Relaxed structures from a DFT study of the gas-phase protolysis GeCl4 + N2H4 → GeCl3NHNH2 + HCl

They can include metastable forms and fragments. Learned potentials proposed many of the starting structures.

A free molecule (3 Cl, 1 Ge, 3 H and 2 N atoms, singlet), relaxed in ωB97X-D3(BJ):
9
pbc="F F F"
N -0.502 1.439 -0.731
H 0.282 1.625 -1.347
H -0.32 1.862 0.175
N -0.685 0.04 -0.634
H -1.663 -0.21 -0.649
Ge 0.383 -0.913 0.464
Cl 2.347 -0.972 -0.33
Cl 0.559 -0.004 2.386
Cl -0.401 -2.867 0.666

The reactants' complex (4 Cl, 1 Ge, 4 H and 2 N atoms, singlet), relaxed in ωB97X-D3(BJ):
11
pbc="F F F"
Cl -0.516 0.58 2.108
Ge 0.211 1.247 0.179
Cl 2.122 0.513 -0.533
Cl 0.929 3.183 0.845
Cl -1.218 1.986 -1.268
N 0.012 -1.872 0.06
H -0.127 -1.783 1.065
H 1.019 -1.811 -0.079
N -0.52 -0.661 -0.503
H -0.382 -0.705 -1.511
H -1.529 -0.675 -0.363
